Relaxed structures: Cmcm LaRh(010) on P63/mmc Co(10-10)

3 cells of LaRh(010) on 5 of Co(10-10), with [100] along [0001]; the film is strained by +0.9% and +0.3% in the plane and −0.9% along its normal. The learned potential PET-MAD placed the film on the substrate, for up to three pairs of terminations. DFT then relaxed up to 6 Å on each side of the interface, with the rest of the substrate held and the rest of the film rigid, and the same atoms of each slab alone.

The strained slab of Cmcm LaRh(010) alone (12 La and 12 Rh atoms), relaxed in r2SCAN+rVV10:
24
Lattice="0 4.0027 0 -12.3313 0 0 0 0 22.4" pbc="T T F"
La -4.818 2.936 6.759
La -8.929 2.985 6.763
La -0.718 3.036 6.758
Rh -6.894 0.724 7.41
Rh -2.785 1.073 7.405
Rh -11.001 1.217 7.413
Rh -8.946 0.998 9.309
Rh -4.839 0.985 9.308
Rh -0.727 1.006 9.306
La -6.888 2.938 9.932
La -10.998 3.049 9.93
La -2.776 3.014 9.931
La -8.941 0.998 12.426
La -4.831 0.998 12.426
La -0.72 0.998 12.426
Rh -10.997 3.002 12.946
Rh -6.887 3.002 12.946
Rh -2.776 3.002 12.946
Rh -8.948 2.973 14.93
Rh -4.838 2.973 14.93
Rh -0.727 2.973 14.93
La -10.993 0.979 15.508
La -6.883 0.979 15.508
La -2.772 0.979 15.508
